Relaxed structures from a DFT study of interstitial H in amorphous InGaZnO4

They can include metastable forms and reference structures, such as a clean host or a free molecule. Learned potentials proposed many of the starting structures, and made any amorphous part.

A periodic cell (Ga24HIn24O96Zn24, charge +1), relaxed in r2SCAN:
169
Lattice="12.855 0 0 0 12.855 0 0 0 12.855" pbc="T T T"
O 6.596 10.058 0.014
O 5.562 7.557 0.111
H 4.905 8.266 0.174
O 11.226 8.707 0.347
O 0.614 7.504 0.368
O 8.251 7.472 0.465
In 2.533 7.829 0.538
O 2.958 9.89 0.609
Zn 4.735 10.818 0.935
O 0.854 3.985 0.983
O 0.247 11.001 1.022
In 7.954 11.577 0.954
Ga 5.858 0.764 1.141
Zn 11.245 10.511 1.134
Zn 8.008 3.35 1.156
In 5.112 5.732 1.347
O 11.075 6.057 1.438
Ga 6.825 8.567 1.394
Zn 0.728 0.437 1.47
Ga 10.327 1.047 1.468
In 11.706 4.16 1.456
Zn 2.451 3.064 1.612
O 9.91 2.878 1.723
O 4.382 1.719 1.816
Zn 12.173 7.545 1.797
O 6.659 4.541 1.926
Zn 9.333 6.613 1.887
O 2.368 12.23 2.027
O 7.037 1.9 2.145
O 3.508 6.908 2.09
O 6.143 12.034 2.073
O 7.996 9.81 2.231
O 11.854 0.557 2.342
O 5.317 9.444 2.253
O 9.118 12.802 2.381
O 3.766 4.295 2.573
O 6.342 7.061 2.766
In 1.439 10.538 2.754
O 1.595 1.808 2.906
O 10.648 10.537 3.033
In 5.534 3.064 3.099
O 0.328 8.577 3.132
In 3.315 0.654 3.346
O 8.917 5.201 3.312
O 9.959 7.798 3.376
Ga 3.04 5.668 3.497
Ga 9.227 9.451 3.541
Zn 7.962 0.916 3.635
O 11.818 3.824 3.588
Zn 4.65 8.165 3.56
Ga 7.143 5.646 3.736
O 1.265 6.058 3.739
In 6.258 10.799 3.744
O 2.768 9.331 3.839
Zn 10.897 12.377 3.824
Zn 9.938 3.106 3.864
Zn 11.9 9.529 4.212
Ga 1.686 7.873 4.311
O 0.097 11.227 4.327
In 0.075 1.889 4.352
O 4.356 12.008 4.455
O 4.436 2.011 4.624
O 6.035 4.47 4.642
Ga 0.074 4.926 4.604
O 10.915 1.397 4.684
O 8.294 2.522 4.678
O 3.569 6.924 4.775
In 9.889 6.293 4.852
O 8.115 9.86 4.943
O 7.043 12.538 4.913
O 5.424 9.374 5.08
O 1.046 3.561 5.33
Zn 3.693 10.359 5.263
O 7.813 6.694 5.36
O 11.836 6.044 5.533
In 5.311 0.491 5.829
O 10.997 8.947 5.78
O 0.86 0.673 5.91
Zn 4.777 3.64 5.885
O 10.07 11.902 5.867
Ga 0.655 11.745 6.006
O 1.242 8.084 6.079
Zn 8.182 11.521 6.101
In 7.007 8.521 6.215
O 2.256 10.965 6.433
Zn 10.504 0.933 6.527
O 9.495 4.891 6.506
In 7.851 2.908 6.63
O 3.453 4.745 6.621
Zn 12.3 7.713 6.619
Ga 10.753 10.461 6.79
O 5.766 2.303 6.961
Ga 1.887 3.816 6.979
In 3.92 6.782 6.954
Ga 7.941 5.823 7.128
Ga 2.018 9.336 7.2
O 5.98 6.912 7.279
O 8.698 1.136 7.401
O 3.867 9.01 7.366
O 12.409 11.011 7.367
Zn 11.331 5.196 7.503
O 7.132 10.365 7.505
O 11.778 1.829 7.649
O 4.702 12.661 7.689
O 0.572 4.831 7.757
Zn 0.805 1.179 7.857
O 2.462 2.291 7.858
O 8.35 7.396 8.042
O 7.405 4.327 8.129
O 11.519 7.035 8.169
In 5.098 10.672 8.233
O 9.797 10.053 8.292
In 4.406 1.863 8.583
O 2.888 6.82 8.795
O 1.181 9.122 8.773
Zn 6.716 7.307 9.112
In 10.04 8.04 9.132
Ga 8.572 1.062 9.219
Ga 11.413 2.662 9.21
Ga 8.23 10.63 9.175
O 0.992 12.564 9.233
O 11.129 4.472 9.328
In 1.159 5.874 9.416
In 12.667 10.544 9.516
Zn 2.763 12.108 9.669
O 6.915 1.653 9.821
O 3.746 10.539 9.81
O 4.765 3.481 9.934
In 2.955 8.648 9.904
O 6.47 11.166 9.896
O 9.825 2.121 9.985
O 8.94 12.241 9.979
In 6.835 3.815 10.148
O 5.348 8.219 10.125
O 0.045 2.138 10.172
O 4.066 0.677 10.325
O 8.283 9.136 10.371
O 11.294 9.101 10.519
O 6.651 5.935 10.601
O 1.919 4.445 10.754
O 12.651 6.577 10.822
O 11.813 12 10.84
Ga 11.168 5.474 10.884
In 6.057 0.035 10.977
Ga 0.293 0.432 10.952
O 9.756 6.687 10.985
Zn 6.36 9.554 11.084
Ga 3.579 3.899 11.274
Ga 4.993 6.701 11.267
O 1.003 9.597 11.288
Ga 10.121 12.313 11.445
O 3.248 7.383 11.522
O 1.971 12.326 11.684
Zn 9.782 2.791 11.806
Ga 12.55 8.259 11.765
In 0.624 3.242 11.908
Zn 8.177 5.959 11.915
O 8.136 3.936 12.017
Ga 3.274 0.739 12.092
O 11.345 4.029 12.088
In 9.523 8.798 12.051
O 4.59 5.105 12.254
O 2.945 2.514 12.402
O 10.101 0.964 12.502
O 0.332 1.266 12.63
Ga 1.564 10.761 12.596
O 7.199 0.411 12.66
O 9.674 10.966 12.688
O 4.661 12.593 12.745

A periodic cell (Ga24HIn24O96Zn24, charge +1), relaxed in HSE06:
169
Lattice="12.855 0 0 0 12.855 0 0 0 12.855" pbc="T T T"
O 6.575 10.054 0.008
O 5.556 7.555 0.106
H 4.923 8.281 0.155
O 11.219 8.693 0.338
O 0.638 7.532 0.354
O 8.256 7.475 0.454
In 2.554 7.846 0.486
O 3.013 9.881 0.533
Zn 4.761 10.804 0.906
In 7.944 11.562 0.947
O 0.825 3.962 0.983
O 0.262 10.935 1.034
Zn 11.24 10.508 1.131
Ga 5.86 0.753 1.15
Zn 8.005 3.36 1.181
In 5.098 5.736 1.339
Ga 10.281 1.015 1.44
Ga 6.824 8.563 1.386
Zn 0.708 0.447 1.478
In 11.692 4.15 1.468
O 11.103 6.047 1.538
Zn 2.426 3.065 1.619
O 9.92 2.855 1.735
O 4.373 1.702 1.821
Zn 12.214 7.542 1.783
O 6.616 4.53 1.915
Zn 9.353 6.654 1.891
O 3.491 6.91 2.049
O 6.137 12.021 2.072
O 2.321 12.217 2.061
O 11.8 0.449 2.244
O 7.01 1.908 2.16
O 8.009 9.794 2.193
O 5.335 9.443 2.26
O 9.066 12.799 2.353
O 3.742 4.305 2.571
O 6.312 7.046 2.761
In 1.378 10.549 2.796
O 1.585 1.798 2.932
O 10.629 10.53 3.034
In 5.497 3.067 3.08
O 0.307 8.587 3.16
In 3.313 0.643 3.329
O 8.879 5.236 3.278
O 9.939 7.814 3.419
Ga 3.014 5.695 3.458
Zn 4.639 8.168 3.546
Ga 9.199 9.461 3.534
Zn 7.938 0.904 3.632
O 11.847 3.799 3.599
Ga 7.122 5.642 3.728
O 1.248 6.073 3.728
In 6.228 10.805 3.747
O 2.739 9.338 3.816
Zn 11.001 12.351 3.817
Zn 10.025 2.994 3.883
Zn 11.852 9.507 4.216
Ga 1.673 7.883 4.318
In 0.162 1.916 4.449
O 0.047 11.245 4.364
O 4.341 12.02 4.447
O 4.424 2.005 4.613
O 6.065 4.422 4.633
Ga 0.066 4.943 4.596
O 11.031 1.343 4.687
O 8.383 2.469 4.714
In 9.869 6.259 4.825
O 3.547 6.928 4.754
O 8.062 9.862 4.915
O 7.012 12.537 4.922
O 5.396 9.38 5.077
Zn 3.668 10.368 5.231
O 1.059 3.61 5.361
O 7.8 6.685 5.372
O 11.818 6.052 5.51
In 5.287 0.496 5.82
O 11.003 8.979 5.816
Zn 4.779 3.638 5.872
O 10.05 11.901 5.908
O 0.92 0.66 5.954
Ga 0.642 11.743 6.039
O 1.239 8.079 6.087
Zn 8.166 11.506 6.086
In 6.977 8.517 6.197
O 2.234 10.934 6.407
Zn 10.507 0.929 6.531
O 9.515 4.901 6.497
In 7.832 2.895 6.621
O 3.474 4.758 6.62
Zn 12.281 7.71 6.608
Ga 10.756 10.48 6.826
In 3.915 6.79 6.934
O 5.755 2.294 6.959
Ga 1.906 3.859 7.008
Ga 7.983 5.82 7.125
Ga 2.016 9.325 7.206
O 5.955 6.949 7.263
O 8.71 1.172 7.414
O 3.861 9.013 7.402
O 12.406 11.031 7.412
Zn 11.337 5.217 7.512
O 7.114 10.347 7.505
O 11.795 1.838 7.644
O 4.694 12.667 7.671
O 0.594 4.863 7.787
Zn 0.825 1.19 7.894
O 2.472 2.327 7.875
O 7.403 4.325 8.102
O 8.344 7.372 8.065
O 11.5 7.052 8.168
In 5.109 10.698 8.226
O 9.77 10.04 8.292
In 4.397 1.864 8.582
O 2.89 6.81 8.767
O 1.226 9.151 8.801
Zn 6.691 7.277 9.09
In 10.03 8.047 9.129
Ga 8.586 1.073 9.224
Ga 11.421 2.667 9.202
Ga 8.228 10.635 9.178
O 11.139 4.473 9.327
O 1.016 12.57 9.262
In 1.189 5.88 9.449
In 12.692 10.541 9.552
Zn 2.777 12.09 9.716
O 6.937 1.662 9.839
In 3.041 8.634 9.842
O 3.786 10.536 9.809
O 4.772 3.465 9.944
O 6.482 11.194 9.892
O 9.835 2.139 9.973
O 8.955 12.248 9.963
In 6.835 3.812 10.133
O 5.361 8.208 10.132
O 0.036 2.142 10.182
O 4.083 0.681 10.325
O 8.287 9.154 10.385
O 11.289 9.1 10.509
O 6.641 5.914 10.591
O 1.923 4.438 10.772
O 12.661 6.585 10.819
O 11.816 12.012 10.836
Ga 11.179 5.485 10.869
In 6.066 0.052 10.982
Ga 0.299 0.434 10.956
O 9.765 6.689 10.979
Zn 6.37 9.568 11.066
Ga 3.585 3.893 11.282
Ga 4.999 6.696 11.269
O 0.964 9.634 11.302
Ga 10.122 12.311 11.437
O 3.249 7.378 11.478
O 1.988 12.328 11.705
Zn 9.784 2.806 11.792
Ga 12.549 8.274 11.761
In 0.612 3.246 11.908
Zn 8.182 5.958 11.893
O 8.132 3.937 12.015
In 9.53 8.799 12.043
Ga 3.283 0.749 12.091
O 11.346 4.054 12.093
O 4.581 5.114 12.254
O 2.963 2.518 12.41
O 10.083 0.969 12.476
O 0.372 1.274 12.621
Ga 1.582 10.759 12.61
O 7.193 0.393 12.668
O 9.671 10.967 12.679
O 4.671 12.616 12.741

A periodic cell (Ga24HIn24O96Zn24, charge -1), relaxed in r2SCAN:
169
Lattice="12.855 0 0 0 12.855 0 0 0 12.855" pbc="T T T"
O 3.173 9.902 0.092
O 5.417 7.477 0.182
O 0.843 7.896 0.384
In 2.872 7.894 0.445
O 11.233 8.754 0.367
Zn 7.245 3.143 0.616
O 8.303 7.288 0.575
O 0.927 3.88 1.022
O 0.433 11.037 1.024
In 7.931 11.431 1.01
Ga 5.598 0.855 1.12
Zn 11.313 10.698 1.162
Zn 4.347 10.991 1.204
In 5.081 5.717 1.322
Ga 6.674 8.431 1.337
Zn 0.49 0.349 1.386
Ga 10.162 0.952 1.405
In 11.787 4.082 1.498
Zn 2.469 2.878 1.604
O 11.269 6.023 1.603
Zn 12.344 7.56 1.699
O 10.137 2.758 1.755
O 4.105 1.673 1.93
O 6.563 4.453 1.918
Zn 9.466 6.518 1.921
O 6.064 12.049 1.913
O 11.553 12.757 1.932
O 3.456 6.862 2.12
O 2.769 11.864 2.137
O 6.845 1.822 2.232
O 5.208 9.449 2.151
O 8.935 12.768 2.355
O 7.785 9.784 2.474
O 3.687 4.231 2.619
O 1.384 1.461 2.84
O 6.306 7.002 2.808
In 1.411 10.482 2.846
O 10.57 10.415 3.051
In 5.408 3.032 3.155
O 0.344 8.572 3.182
O 8.943 5.118 3.353
In 3.194 0.528 3.484
Ga 2.987 5.635 3.487
O 9.931 7.723 3.454
Zn 4.661 8.12 3.533
Zn 7.894 0.916 3.636
Ga 9.153 9.357 3.609
In 6.147 10.813 3.63
Zn 9.885 3.15 3.704
O 11.867 3.781 3.676
Ga 7.145 5.568 3.715
O 1.224 6.052 3.768
Zn 10.906 12.249 3.8
O 2.805 9.271 3.876
Zn 11.826 9.427 4.2
Ga 1.704 7.84 4.343
O 0.027 11.227 4.311
O 11.051 1.227 4.543
In 0.132 1.927 4.488
O 4.364 11.927 4.535
O 4.329 1.949 4.693
O 8.441 2.419 4.714
O 6.099 4.359 4.68
Ga 0.067 4.933 4.674
O 3.58 6.853 4.78
In 9.86 6.238 4.924
O 7.026 12.446 4.87
O 5.552 9.313 4.979
O 8.399 9.687 5.234
O 1.147 3.596 5.354
O 7.767 6.602 5.378
Zn 3.766 10.233 5.356
O 11.812 6 5.639
In 5.337 0.446 5.835
O 10.037 11.902 5.838
O 1.004 0.637 5.9
Zn 4.806 3.617 5.943
O 11.136 8.912 5.872
Ga 0.609 11.724 6.001
O 1.295 7.991 6.118
Zn 8.16 11.455 6.075
In 7.033 8.487 6.247
Zn 10.528 0.929 6.419
O 2.182 10.897 6.369
In 7.913 2.952 6.61
O 9.451 4.851 6.576
O 3.527 4.735 6.723
Zn 12.372 7.687 6.754
Ga 10.699 10.448 6.761
O 5.836 2.25 6.921
In 3.924 6.804 6.94
Ga 1.939 3.841 7.049
Ga 7.874 5.821 7.174
O 3.922 9.079 7.184
Ga 2.044 9.296 7.215
O 5.971 6.938 7.335
O 8.792 1.198 7.364
O 12.309 11.143 7.36
O 11.829 1.89 7.539
O 7.101 10.387 7.549
Zn 11.309 5.211 7.555
O 4.677 12.643 7.678
Zn 0.843 1.174 7.839
O 0.617 4.851 7.806
O 2.498 2.28 7.862
O 8.352 7.392 8.048
O 7.332 4.317 8.124
O 11.508 7.022 8.269
O 9.784 10.068 8.289
In 5.123 10.681 8.312
In 4.463 1.84 8.549
O 2.789 6.984 8.685
O 1.078 9.131 8.71
Ga 8.653 1.085 9.171
Ga 11.481 2.667 9.153
Zn 6.733 7.391 9.174
In 10.018 8.077 9.2
Ga 8.205 10.638 9.192
O 0.963 12.569 9.204
O 11.178 4.471 9.362
In 1.188 5.929 9.468
In 12.589 10.586 9.467
Zn 2.754 12.169 9.591
O 6.986 1.669 9.717
O 3.61 10.528 9.681
O 4.741 3.488 9.852
O 8.949 12.249 9.926
O 9.938 2.085 9.972
In 2.806 8.694 10.005
O 6.442 11.205 9.995
O 0.116 2.151 10.116
In 6.788 3.818 10.156
O 5.34 8.301 10.177
O 4.112 0.642 10.256
O 8.315 9.111 10.326
O 11.301 9.155 10.526
O 6.647 5.97 10.595
O 1.931 4.445 10.736
O 11.764 12.064 10.816
Ga 0.274 0.452 10.929
Ga 11.199 5.516 10.902
O 12.698 6.613 10.934
O 9.774 6.696 11.007
In 6.172 0.222 11.081
Ga 3.6 3.879 11.246
Zn 6.363 9.596 11.16
O 0.979 9.699 11.169
Ga 5.025 6.762 11.342
O 3.162 7.195 11.377
Ga 10.069 12.326 11.441
O 1.927 12.421 11.673
Zn 9.827 2.837 11.79
Ga 12.549 8.363 11.789
In 0.651 3.24 11.894
O 8.159 3.964 11.886
Zn 8.169 5.979 11.921
Ga 3.339 0.747 11.978
O 11.389 4.062 12.107
O 4.62 5.04 12.222
In 9.383 8.851 12.199
O 2.879 2.478 12.31
H 7.435 12.419 12.32
O 9.768 0.982 12.458
O 6.107 1.887 12.484
Ga 1.635 10.766 12.506
O 0.143 1.297 12.611
O 9.746 11.005 12.731
O 4.639 12.549 12.707
O 7.242 9.662 12.82

A periodic cell (Ga24HIn24O96Zn24, charge -1), relaxed in HSE06:
169
Lattice="12.855 0 0 0 12.855 0 0 0 12.855" pbc="T T T"
O 5.453 7.466 0.185
O 3.121 9.876 0.171
O 0.808 7.835 0.342
O 11.226 8.758 0.33
In 2.817 7.866 0.431
Zn 7.206 3.153 0.598
O 8.314 7.29 0.561
O 0.908 3.865 1.018
O 0.428 11.026 1.038
In 7.929 11.435 1.018
Ga 5.595 0.849 1.133
Zn 11.305 10.702 1.163
Zn 4.332 10.988 1.215
In 5.085 5.733 1.318
Ga 6.676 8.44 1.34
Zn 0.488 0.351 1.406
Ga 10.16 0.952 1.401
In 11.783 4.09 1.496
Zn 2.46 2.883 1.615
O 11.26 6.017 1.63
Zn 12.327 7.566 1.68
O 10.16 2.753 1.76
O 4.099 1.67 1.933
O 6.535 4.453 1.905
Zn 9.456 6.52 1.927
O 6.07 12.05 1.922
O 11.547 12.761 1.934
O 3.453 6.861 2.093
O 6.82 1.83 2.245
O 5.221 9.458 2.155
O 2.756 11.873 2.156
O 8.922 12.786 2.34
O 7.785 9.795 2.485
O 3.672 4.236 2.624
O 6.305 7.001 2.811
In 1.416 10.483 2.848
O 1.389 1.46 2.866
In 5.389 3.043 3.145
O 10.557 10.417 3.053
O 0.35 8.576 3.168
O 8.923 5.123 3.356
In 3.204 0.534 3.481
Ga 2.986 5.652 3.471
O 9.91 7.722 3.465
Zn 4.661 8.132 3.529
Zn 7.876 0.92 3.635
Ga 9.146 9.358 3.621
In 6.145 10.819 3.629
Zn 9.9 3.128 3.712
O 11.878 3.778 3.668
Ga 7.136 5.573 3.727
O 1.229 6.056 3.77
Zn 10.922 12.254 3.803
O 2.797 9.272 3.873
Zn 11.834 9.443 4.181
Ga 1.699 7.845 4.343
O 0.034 11.234 4.304
In 0.141 1.931 4.503
O 4.364 11.938 4.534
O 11.07 1.232 4.555
O 4.339 1.944 4.686
O 8.444 2.416 4.728
O 6.08 4.361 4.66
Ga 0.065 4.936 4.659
O 3.572 6.862 4.769
In 9.857 6.225 4.907
O 7.014 12.445 4.879
O 5.557 9.324 4.973
O 8.387 9.671 5.243
Zn 3.765 10.24 5.348
O 1.126 3.603 5.367
O 7.772 6.596 5.393
O 11.805 6.001 5.612
In 5.331 0.45 5.831
O 10.032 11.902 5.849
O 0.988 0.633 5.91
Zn 4.81 3.621 5.942
O 11.151 8.948 5.855
Ga 0.6 11.724 5.999
O 1.287 7.998 6.115
Zn 8.155 11.438 6.069
In 7.018 8.48 6.245
O 2.168 10.894 6.346
Zn 10.532 0.93 6.43
In 7.901 2.933 6.614
O 9.471 4.85 6.562
O 3.523 4.746 6.709
Zn 12.35 7.687 6.727
Ga 10.703 10.456 6.769
O 5.822 2.248 6.932
In 3.909 6.813 6.925
Ga 1.941 3.852 7.045
Ga 7.93 5.815 7.172
O 3.914 9.097 7.179
Ga 2.043 9.303 7.201
O 5.939 6.964 7.309
O 8.8 1.218 7.383
O 12.311 11.148 7.371
O 11.837 1.879 7.558
Zn 11.316 5.22 7.554
O 7.088 10.378 7.56
O 4.689 12.647 7.67
Zn 0.851 1.167 7.847
O 0.638 4.865 7.822
O 2.501 2.292 7.858
O 7.343 4.318 8.102
O 8.326 7.38 8.07
O 11.446 7.041 8.224
O 9.759 10.059 8.269
In 5.134 10.701 8.317
In 4.444 1.83 8.552
O 2.798 6.987 8.682
O 1.118 9.17 8.716
Zn 6.674 7.338 9.141
Ga 8.665 1.087 9.185
Ga 11.49 2.66 9.161
In 10.001 8.087 9.203
Ga 8.211 10.643 9.194
O 0.978 12.566 9.223
O 11.182 4.459 9.348
In 1.239 5.902 9.484
In 12.609 10.592 9.47
Zn 2.759 12.141 9.642
O 7.008 1.67 9.741
O 3.643 10.514 9.691
O 4.75 3.461 9.865
O 8.967 12.25 9.923
O 9.951 2.084 9.977
In 2.821 8.693 9.985
O 6.456 11.218 9.999
O 0.114 2.147 10.138
In 6.793 3.813 10.131
O 5.36 8.29 10.194
O 4.122 0.636 10.263
O 8.35 9.139 10.351
O 11.332 9.157 10.478
O 6.633 5.943 10.586
O 1.945 4.431 10.759
O 11.773 12.061 10.823
Ga 0.281 0.445 10.938
Ga 11.211 5.513 10.874
O 12.704 6.611 10.876
O 9.788 6.688 10.988
In 6.177 0.226 11.09
Zn 6.393 9.595 11.151
O 0.988 9.694 11.176
Ga 3.616 3.864 11.261
Ga 5.034 6.767 11.356
O 3.176 7.22 11.372
Ga 10.076 12.324 11.443
O 1.944 12.405 11.683
Zn 9.828 2.845 11.786
Ga 12.54 8.356 11.751
In 0.654 3.23 11.901
O 8.147 3.957 11.87
Zn 8.179 5.979 11.89
Ga 3.351 0.74 11.989
O 11.399 4.072 12.098
O 4.602 5.054 12.231
In 9.366 8.86 12.221
O 2.893 2.468 12.316
H 7.447 12.429 12.324
O 9.788 0.984 12.455
O 6.091 1.868 12.494
Ga 1.62 10.758 12.518
O 0.185 1.286 12.615
O 9.741 11.012 12.737
O 4.642 12.538 12.716
O 7.252 9.668 12.83

A periodic cell (Ga24HIn24O96Zn24, charge -1), relaxed in r2SCAN:
169
Lattice="12.855 0 0 0 12.855 0 0 0 12.855" pbc="T T T"
O 3.218 9.85 0.125
O 5.723 7.45 0.241
H 8.044 7.233 0.424
O 11.398 8.875 0.408
O 0.924 7.79 0.506
In 2.956 7.826 0.576
O 8.306 8.146 0.641
O 7.979 5.47 0.858
In 7.851 11.707 0.936
Zn 8.075 3.466 0.977
O 0.861 3.893 0.97
Ga 5.801 0.949 1.05
O 0.445 11.084 1.053
Zn 4.457 11.05 1.074
Ga 6.564 8.913 1.153
Zn 11.311 10.794 1.199
Zn 0.519 0.346 1.384
Ga 10.167 1.031 1.401
In 11.738 4.161 1.444
In 5.723 5.666 1.437
O 11.169 6.092 1.583
O 4.246 1.823 1.724
O 9.961 2.872 1.718
Zn 2.36 2.951 1.702
Zn 12.326 7.576 1.776
O 6.957 2.2 2.017
Zn 9.316 6.307 2.048
O 2.811 11.871 2.017
O 11.552 12.838 1.952
O 3.767 6.708 2.082
O 5.979 12.261 2.087
O 5.146 9.466 2.232
O 8.904 0.054 2.335
O 7.712 10.053 2.369
O 1.452 1.413 2.83
In 5.321 3.325 2.932
In 1.436 10.539 2.865
O 10.515 10.475 3.038
In 3.408 0.56 3.243
O 3.24 3.923 3.181
O 6.438 6.854 3.186
O 0.287 8.634 3.228
Ga 3.032 5.661 3.416
O 9.737 7.741 3.354
Zn 7.772 1.031 3.549
Ga 9.046 9.415 3.46
O 11.915 3.789 3.575
O 1.25 6.131 3.617
Zn 4.788 8.023 3.571
O 8.983 5.062 3.67
In 6.114 10.874 3.672
Zn 9.969 3.197 3.836
O 2.777 9.266 3.827
Zn 10.896 12.302 3.819
Ga 7.256 5.612 4.25
Zn 11.764 9.506 4.199
Ga 1.676 7.858 4.338
O 12.851 11.261 4.311
O 11.079 1.287 4.519
In 0.193 1.911 4.478
O 4.553 1.913 4.488
Ga 0.132 4.971 4.532
O 4.292 11.923 4.518
O 8.555 2.298 4.755
O 3.555 6.878 4.768
O 6.326 4.173 4.941
O 6.989 12.53 4.87
In 10.04 6.467 4.979
O 5.512 9.342 4.988
O 8.29 9.743 5.099
Zn 3.711 10.211 5.308
O 1.037 3.619 5.4
O 12.019 6.176 5.473
Zn 4.613 3.535 5.743
O 7.974 6.638 5.69
In 5.246 0.417 5.832
O 11.017 8.839 5.821
O 10.066 11.898 5.857
O 0.916 0.632 5.965
Zn 8.165 11.513 6.011
Ga 0.578 11.718 6.015
O 1.35 8.024 6.144
In 7.005 8.511 6.227
Zn 10.379 1.045 6.355
O 2.164 10.914 6.357
In 7.58 2.849 6.452
O 9.871 4.998 6.613
O 3.493 4.722 6.672
Zn 12.409 7.746 6.715
Ga 10.677 10.405 6.758
O 5.598 2.25 6.943
In 3.867 6.813 6.901
Ga 1.898 3.871 7.042
O 3.904 9.123 7.2
O 8.602 1.133 7.292
O 5.874 7.086 7.293
Ga 2.044 9.347 7.258
Ga 8.353 5.696 7.361
O 12.344 10.945 7.352
O 11.745 1.918 7.501
O 7.139 10.367 7.499
Zn 11.551 5.238 7.584
O 4.601 12.612 7.676
Zn 0.747 1.187 7.864
O 2.392 2.301 7.866
O 0.645 4.916 7.859
O 7.514 4.215 8.066
In 5.114 10.657 8.214
O 11.636 7.089 8.289
O 8.38 7.237 8.322
O 9.786 9.985 8.291
In 4.321 1.845 8.569
O 2.884 6.949 8.744
O 1.206 9.119 8.816
Ga 8.539 1.049 9.104
Ga 11.418 2.691 9.109
Zn 6.579 7.185 9.09
In 10.067 8.028 9.229
Ga 8.223 10.614 9.16
O 0.942 12.533 9.194
O 11.174 4.498 9.411
In 1.221 6.011 9.513
In 12.648 10.523 9.505
Zn 2.725 12.08 9.592
O 6.856 1.565 9.697
O 3.72 10.524 9.744
O 9.875 2.03 9.844
O 4.708 3.454 9.9
O 6.454 11.156 9.872
O 8.921 12.242 9.912
In 6.772 3.718 10.046
O 0.035 2.117 10.098
In 3.001 8.651 10.058
O 4.021 0.63 10.243
O 5.37 8.197 10.232
O 8.342 9.216 10.447
O 6.665 5.839 10.552
O 11.333 9.093 10.571
O 1.93 4.486 10.738
O 11.765 11.992 10.812
Ga 0.253 0.411 10.913
In 6.035 0.016 10.953
Ga 11.235 5.513 10.963
O 12.722 6.619 11.002
O 9.792 6.679 11.132
Zn 6.394 9.552 11.088
O 1.001 9.68 11.249
Ga 3.608 3.986 11.299
Ga 10.07 12.343 11.395
Ga 5.116 6.697 11.462
O 3.254 7.185 11.491
Zn 9.858 2.756 11.641
O 1.937 12.362 11.649
O 8.124 3.641 11.729
Zn 8.257 5.636 11.748
In 0.665 3.219 11.853
Ga 12.693 8.333 11.898
Ga 3.235 0.798 11.973
O 11.366 4.023 12.111
In 9.691 8.969 12.075
O 2.853 2.539 12.284
O 4.714 5.03 12.311
O 10.024 0.996 12.426
O 7.164 0.532 12.621
O 0.242 1.267 12.582
Ga 1.689 10.75 12.572
O 9.644 11.066 12.72
O 4.644 12.756 12.677
O 6.494 10.345 12.79
